Relaxed crystal structures

Na2Te2 (P63/mmc), relaxed in r2SCAN+rVV10:
{"group": "P6_3/mmc", "cell": {"a": 4.973, "c": 11.704}, "sites": [["Na", "2a", 0, 0, 0], ["Na", "2c", "1/3", "2/3", 0.25], ["Te", "4f", "1/3", "2/3", 0.6292]]}

RbCuTe3 (P-1), relaxed in r2SCAN+rVV10:
{"group": "P-1", "cell": {"a": 6.41, "b": 6.583, "c": 8.324, "alpha": 86.87, "beta": 78.88, "gamma": 70.53}, "sites": [["Rb", "2i", 0.1013, 0.2018, 0.3053], ["Cu", "2i", 0.3865, 0.3584, 0.8501], ["Te", "2i", 0.0581, 0.2442, 0.8103], ["Te", "2i", 0.3409, 0.7374, 0.9525], ["Te", "2i", 0.4967, 0.7101, 0.4608]]}

RbCuTe3 (P21/c), relaxed in r2SCAN+rVV10:
{"group": "P2_1/c", "cell": {"a": 6.54, "b": 5.996, "c": 17.607, "beta": 100.08}, "sites": [["Rb", "4e", 0.2344, -0.0963, 0.4531], ["Cu", "4e", 0.773, 0.163, 0.245], ["Te", "4e", 0.0485, 0.3866, 0.3332], ["Te", "4e", 0.5564, 0.887, 0.313], ["Te", "4e", 0.7757, 0.5856, 0.4204]]}
